Trigonal NaLiCa2Cl6 from first principles

NaLiCa2Cl6 was modelled from LiCaCl3 (R3c; itself a constructed crystal) by making a 1 + 1 superlattice of Li and Na (0001) planes.

HSE06: hybrid DFT (VASP), gave the structure
MACE-MPA-0: machine-learned potential, relaxed for itself
r2SCAN+D3(BJ): meta-GGA DFT (GPAW), at the HSE06 geometry

Computing times, on virtual CPUs of a shared AMD EPYC server
Method | k-points | One run
HSE06 (VASP) | 3×3×3 | not given
r2SCAN (VASP) | 5×5×5 | not given
r2SCAN+D3(BJ) (GPAW) | 5×5×5 | 8.3 min on 4 CPUs
MN12-SX (VASP) | 3×3×3 | not given
MACE-MPA-0 | n/a | under 1 s on 1 CPU
One run is the wall time to compute the 10-atom cell from scratch, at fixed geometry with those k-points, plus any analysis of its bands, orbitals and charges, which differs between methods. Semilocal runs correct the energies, forces and stresses of HSE06 (VASP) for a coarse k-mesh, and a single run's time leaves them out.

The HSE06 k-mesh is coarse, which can put its gap about 0.05 eV off.

data_NaLiCa2Cl6
_symmetry_space_group_name_H-M 'R3'
_symmetry_Int_Tables_number 146
_cell_length_a 6.845
_cell_length_b 6.845
_cell_length_c 18.628
_cell_angle_alpha 90
_cell_angle_beta 90
_cell_angle_gamma 120
loop_
_atom_site_label
_atom_site_fract_x
_atom_site_fract_y
_atom_site_fract_z
Na1 0 0 0.9963
Li1 0 0 0.5009
Cl1 0.0376 0.367 0.2637
Cl2 0.3084 0.3233 0.1009
Ca1 0 0 0.1947
Ca2 0 0 0.698

Na has 6 Cl at 2.72 to 2.91 Å; Li has 6 Cl at 2.59 to 2.71 Å; Ca has 6 Cl at 2.72 to 2.78 Å.

Property | Method and value
Band gap (eV) | HSE06 gives 7.03, r2SCAN+D3(BJ) gives 6.41
Formation energy (eV/atom) | HSE06 gives −2.285, MACE-MPA-0 gives −2.269
Volume per atom (Å³) | HSE06 gives 25.20, MACE-MPA-0 gives 25.64
Bulk modulus (GPa) | MACE-MPA-0 gives 24
Harmonic-mean electron mass (m_e) | HSE06 gives 0.421
Harmonic-mean hole mass (m_e) | HSE06 gives 1.39

In HSE06 the gap is direct; the valence edge is mainly Cl p.

At 0 K, MACE-MPA-0 finds no imaginary vibration in a supercell of 80 atoms.